Relaxed structures from a DFT study of cyclo[C(C(C)(CH2))CCC(CH2)CHCH] adsorbed on Ru(10-15)

They can include metastable forms and reference structures, such as a clean host or a free molecule. Learned potentials proposed many of the starting structures, and made any amorphous part.

A slab (C10H6Ru100), relaxed in rev-vdW-DF2 with the first 50 atoms held:
116
Lattice="14.2115 0 0 -6.4626 11.9131 0 0 0 25" pbc="T T F"
Ru 7.378 0.919 6
Ru 6.086 3.301 6
Ru 4.793 5.684 6
Ru 3.501 8.067 6
Ru 2.208 10.449 6
Ru 0.273 0.148 6.134
Ru -1.02 2.53 6.134
Ru -2.312 4.913 6.134
Ru -3.605 7.296 6.134
Ru -4.897 9.678 6.134
Ru 4.793 1.058 6.803
Ru 3.501 3.441 6.803
Ru 2.208 5.824 6.803
Ru 0.916 8.206 6.803
Ru -0.377 10.589 6.803
Ru 11.899 0.287 6.937
Ru 10.607 2.67 6.937
Ru 9.314 5.053 6.937
Ru 8.022 7.435 6.937
Ru 6.729 9.818 6.937
Ru 2.208 1.198 7.607
Ru 0.916 3.581 7.607
Ru -0.377 5.963 7.607
Ru -1.669 8.346 7.607
Ru -2.962 10.729 7.607
Ru 9.314 0.427 7.741
Ru 8.022 2.81 7.741
Ru 6.729 5.192 7.741
Ru 5.437 7.575 7.741
Ru 4.144 9.957 7.741
Ru -0.377 1.338 8.411
Ru -1.669 3.72 8.411
Ru -2.962 6.103 8.411
Ru -4.254 8.485 8.411
Ru -5.547 10.868 8.411
Ru 6.729 0.567 8.544
Ru 5.437 2.949 8.544
Ru 4.144 5.332 8.544
Ru 2.852 7.714 8.544
Ru 1.559 10.097 8.544
Ru 11.25 1.477 9.214
Ru 9.957 3.86 9.214
Ru 8.665 6.242 9.214
Ru 7.372 8.625 9.214
Ru 6.08 11.008 9.214
Ru 4.144 0.706 9.348
Ru 2.852 3.089 9.348
Ru 1.559 5.471 9.348
Ru 0.267 7.854 9.348
Ru -1.026 10.237 9.348
Ru 8.66 1.612 10.028
Ru 7.367 4.005 10.011
Ru 6.087 6.398 10.026
Ru 4.776 8.748 10.004
Ru 3.471 11.146 10.015
Ru 1.568 0.852 10.117
Ru 0.276 3.236 10.124
Ru -1.023 5.618 10.12
Ru -2.305 7.998 10.121
Ru -3.6 10.386 10.119
Ru 6.076 1.754 10.789
Ru 4.788 4.135 10.802
Ru 3.5 6.515 10.802
Ru 2.198 8.884 10.803
Ru 0.9 11.302 10.809
Ru 9.28 8.137 10.949
Ru 13.182 0.974 10.95
Ru 11.89 3.365 10.954
Ru 10.584 5.744 10.951
Ru 8.018 10.524 10.961
Ru 2.182 4.262 11.645
Ru -0.401 9.039 11.645
Ru -1.684 11.426 11.644
Ru 10.594 1.126 11.735
Ru 3.487 1.884 11.652
Ru 9.279 3.539 11.695
Ru 7.996 5.893 11.73
Ru 0.879 6.646 11.65
Ru 5.407 10.694 11.657
Ru 6.739 8.253 11.798
Ru 0.894 2.038 12.343
Ru -0.404 4.4 12.341
Ru -1.733 6.788 12.346
Ru -3.007 9.174 12.342
Ru -4.258 11.575 12.33
Ru 6.685 3.62 12.473
Ru 5.385 5.954 12.488
Ru 8.08 1.269 12.626
Ru 4.027 8.346 12.591
Ru 2.759 10.745 12.569
Ru 11.253 4.582 13.12
Ru 9.989 6.998 13.096
Ru 8.778 9.41 13.149
Ru 5.519 1.428 13.236
Ru 12.658 2.274 13.172
Ru 4.187 3.794 13.24
Ru 2.886 6.167 13.242
Ru 1.567 8.562 13.248
C 5.656 9.311 13.17
Ru 0.291 10.959 13.246
Ru 7.408 11.7 13.178
C 4.092 11.859 13.67
C 9.945 1.253 13.766
C 6.071 10.241 14.224
C 5.37 11.525 14.36
C 10.619 2.32 14.535
H 9.014 3.777 14.576
C 10.098 3.669 14.695
C 7.346 9.981 14.869
H 7.574 8.892 14.95
C 12.437 0.675 15.118
C 11.851 1.972 15.2
H 10.482 4.204 15.579
H 13.265 0.464 15.796
H 7.629 10.511 15.782
H 12.27 2.681 15.919

A slab (C10H6Ru100), relaxed in rev-vdW-DF2 with the first 50 atoms held:
116
Lattice="14.2115 0 0 -6.4626 11.9131 0 0 0 25" pbc="T T F"
Ru 7.378 0.919 6
Ru 6.086 3.301 6
Ru 4.793 5.684 6
Ru 3.501 8.067 6
Ru 2.208 10.449 6
Ru 0.273 0.148 6.134
Ru -1.02 2.53 6.134
Ru -2.312 4.913 6.134
Ru -3.605 7.296 6.134
Ru -4.897 9.678 6.134
Ru 4.793 1.058 6.803
Ru 3.501 3.441 6.803
Ru 2.208 5.824 6.803
Ru 0.916 8.206 6.803
Ru -0.377 10.589 6.803
Ru 11.899 0.287 6.937
Ru 10.607 2.67 6.937
Ru 9.314 5.053 6.937
Ru 8.022 7.435 6.937
Ru 6.729 9.818 6.937
Ru 2.208 1.198 7.607
Ru 0.916 3.581 7.607
Ru -0.377 5.963 7.607
Ru -1.669 8.346 7.607
Ru -2.962 10.729 7.607
Ru 9.314 0.427 7.741
Ru 8.022 2.81 7.741
Ru 6.729 5.192 7.741
Ru 5.437 7.575 7.741
Ru 4.144 9.957 7.741
Ru -0.377 1.338 8.411
Ru -1.669 3.72 8.411
Ru -2.962 6.103 8.411
Ru -4.254 8.485 8.411
Ru -5.547 10.868 8.411
Ru 6.729 0.567 8.544
Ru 5.437 2.949 8.544
Ru 4.144 5.332 8.544
Ru 2.852 7.714 8.544
Ru 1.559 10.097 8.544
Ru 11.25 1.477 9.214
Ru 9.957 3.86 9.214
Ru 8.665 6.242 9.214
Ru 7.372 8.625 9.214
Ru 6.08 11.008 9.214
Ru 4.144 0.706 9.348
Ru 2.852 3.089 9.348
Ru 1.559 5.471 9.348
Ru 0.267 7.854 9.348
Ru -1.026 10.237 9.348
Ru 8.655 1.62 10.006
Ru 7.37 4.003 10.004
Ru 6.084 6.376 10.012
Ru 4.773 8.758 10
Ru 3.483 11.142 10.026
Ru 1.563 0.843 10.118
Ru 0.273 3.235 10.118
Ru -1.02 5.619 10.123
Ru -2.304 7.999 10.127
Ru -3.607 10.381 10.123
Ru 6.076 1.754 10.807
Ru 4.783 4.126 10.801
Ru 3.5 6.524 10.805
Ru 2.21 8.919 10.831
Ru 0.906 11.282 10.809
Ru 13.194 0.976 10.94
Ru 11.878 3.371 10.949
Ru 10.585 5.739 10.953
Ru 9.29 8.137 10.96
Ru 8.012 10.519 10.958
Ru 3.477 1.878 11.638
Ru 2.18 4.267 11.64
Ru -0.396 9.039 11.644
Ru 10.523 1.151 11.691
Ru 9.284 3.515 11.709
Ru 8.005 5.875 11.735
Ru 0.886 6.652 11.651
Ru 6.774 8.194 11.73
Ru 5.405 10.672 11.748
Ru -1.695 11.409 11.656
Ru 0.92 2.041 12.332
Ru -0.418 4.407 12.342
Ru -1.72 6.79 12.35
Ru -3.011 9.162 12.36
Ru -4.289 11.555 12.356
Ru 7.953 1.261 12.488
Ru 6.676 3.621 12.476
Ru 5.382 5.952 12.483
Ru 4.047 8.332 12.599
Ru 2.832 10.778 12.635
Ru 12.636 2.242 13.134
Ru 11.286 4.54 13.143
Ru 10.009 6.965 13.108
Ru 5.471 1.425 13.243
Ru 4.179 3.793 13.238
Ru 2.883 6.164 13.244
C 5.787 9.145 13.151
Ru 8.749 9.378 13.166
Ru 0.309 10.959 13.244
Ru 7.42 11.769 13.169
Ru 1.584 8.559 13.255
C 10.714 0.921 13.689
C 4.699 11.489 13.662
C 6.42 9.794 14.293
C 5.829 11.107 14.538
H 9.461 3.283 14.645
C 11.134 1.915 14.669
C 10.554 3.265 14.765
C 7.531 9.149 14.959
H 7.435 8.062 15.068
C 12.909 0.238 15.302
C 12.346 1.557 15.362
H 10.877 3.817 15.663
H 7.95 9.649 15.84
H 13.731 0.003 15.984
H 12.785 2.272 16.062

A slab (C10H6Ru100), relaxed in rev-vdW-DF2 with the first 50 atoms held:
116
Lattice="14.2115 0 0 -6.4626 11.9131 0 0 0 25" pbc="T T F"
Ru 7.378 0.919 6
Ru 6.086 3.301 6
Ru 4.793 5.684 6
Ru 3.501 8.067 6
Ru 2.208 10.449 6
Ru 0.273 0.148 6.134
Ru -1.02 2.53 6.134
Ru -2.312 4.913 6.134
Ru -3.605 7.296 6.134
Ru -4.897 9.678 6.134
Ru 4.793 1.058 6.803
Ru 3.501 3.441 6.803
Ru 2.208 5.824 6.803
Ru 0.916 8.206 6.803
Ru -0.377 10.589 6.803
Ru 11.899 0.287 6.937
Ru 10.607 2.67 6.937
Ru 9.314 5.053 6.937
Ru 8.022 7.435 6.937
Ru 6.729 9.818 6.937
Ru 2.208 1.198 7.607
Ru 0.916 3.581 7.607
Ru -0.377 5.963 7.607
Ru -1.669 8.346 7.607
Ru -2.962 10.729 7.607
Ru 9.314 0.427 7.741
Ru 8.022 2.81 7.741
Ru 6.729 5.192 7.741
Ru 5.437 7.575 7.741
Ru 4.144 9.957 7.741
Ru -0.377 1.338 8.411
Ru -1.669 3.72 8.411
Ru -2.962 6.103 8.411
Ru -4.254 8.485 8.411
Ru -5.547 10.868 8.411
Ru 6.729 0.567 8.544
Ru 5.437 2.949 8.544
Ru 4.144 5.332 8.544
Ru 2.852 7.714 8.544
Ru 1.559 10.097 8.544
Ru 11.25 1.477 9.214
Ru 9.957 3.86 9.214
Ru 8.665 6.242 9.214
Ru 7.372 8.625 9.214
Ru 6.08 11.008 9.214
Ru 4.144 0.706 9.348
Ru 2.852 3.089 9.348
Ru 1.559 5.471 9.348
Ru 0.267 7.854 9.348
Ru -1.026 10.237 9.348
Ru 8.665 1.623 10.013
Ru 7.375 4.003 10.012
Ru 6.087 6.389 10.018
Ru 4.778 8.755 10.006
Ru 3.491 11.144 10.024
Ru 1.565 0.856 10.113
Ru 0.268 3.236 10.113
Ru -1.014 5.609 10.114
Ru -2.304 8 10.119
Ru -3.593 10.383 10.12
Ru 6.083 1.758 10.804
Ru 4.79 4.137 10.806
Ru 3.483 6.489 10.78
Ru 2.17 8.929 10.794
Ru 0.903 11.293 10.787
Ru 13.175 0.981 10.949
Ru 10.591 5.765 10.94
Ru 9.306 8.146 10.934
Ru 11.879 3.362 10.951
Ru 8.017 10.512 10.956
Ru 3.478 1.889 11.648
Ru 2.17 4.263 11.643
Ru 0.887 6.65 11.646
Ru -0.401 9.054 11.641
Ru -1.677 11.414 11.649
Ru 10.579 1.151 11.708
Ru 9.295 3.509 11.731
Ru 5.404 10.647 11.742
Ru 8.029 5.876 11.768
Ru 6.742 8.265 11.815
Ru 0.878 2.038 12.337
Ru -0.439 4.396 12.349
Ru -1.654 6.789 12.324
Ru -2.99 9.168 12.344
Ru -4.24 11.591 12.328
Ru 7.982 1.245 12.476
Ru 6.677 3.587 12.479
Ru 5.363 5.987 12.531
Ru 3.963 8.341 12.5
Ru 2.896 10.828 12.617
Ru 12.575 2.183 13.132
Ru 11.284 4.64 13.093
Ru 10.012 6.953 13.117
Ru 7.534 11.797 13.119
Ru 5.482 1.421 13.236
Ru 4.166 3.764 13.24
Ru 2.827 6.175 13.241
Ru 1.553 8.57 13.244
Ru 8.745 9.392 13.153
Ru 0.344 10.966 13.236
C 8.012 7.293 13.383
C 5.139 9.397 13.711
C 4.733 10.764 13.785
C 6.745 7.423 14.078
C 6.378 8.866 14.227
C 5.583 11.694 14.545
C 5.965 6.336 14.604
C 11.67 1.167 14.802
H 10.59 1.356 14.803
H 6.539 5.458 14.915
C 7.252 9.784 14.901
C 6.825 11.163 15.072
H 5.15 6.61 15.282
H 7.994 9.394 15.61
H 12.19 1.63 15.656
H 7.353 11.758 15.825
